Relaxed structures from a DFT study of gaseous Rh(MeCp); name: (methylcyclopentadienyl)rhodium

They can include metastable forms and fragments. An ion may have rearranged or come apart. Learned potentials proposed many of the starting structures.

The cation of Rh(MeCp) (6 C, 7 H and 1 Rh atoms, charge +1, doublet), relaxed in ωB97X-D3(BJ):
14
pbc="F F F"
Rh -0.281 0.102 1.754
C -1.125 -0.473 -0.202
C 0.012 0.422 -0.314
C -0.007 1.779 -0.935
C 1.195 -0.276 0.158
C 0.76 -1.487 0.723
C -0.685 -1.608 0.501
H -2.143 -0.255 -0.525
H 0.787 2.421 -0.526
H -0.983 2.269 -0.805
H 0.173 1.673 -2.018
H 2.213 0.114 0.146
H 1.382 -2.227 1.228
H -1.3 -2.454 0.815

The anion of Rh(MeCp) (6 C, 7 H and 1 Rh atoms, charge -1, quartet), relaxed in ωB97X-D3(BJ):
14
pbc="F F F"
Rh 1.933 -0.415 0.198
C 0.019 0.56 1.064
C -0.176 0.371 -0.34
C -0.453 1.448 -1.352
C -0.156 -1.037 -0.588
C 0.053 -1.712 0.655
C 0.161 -0.723 1.677
H 0.039 1.524 1.576
H 0.049 2.387 -1.072
H -1.536 1.656 -1.444
H -0.08 1.157 -2.347
H -0.293 -1.51 -1.561
H 0.118 -2.791 0.796
H 0.323 -0.913 2.739
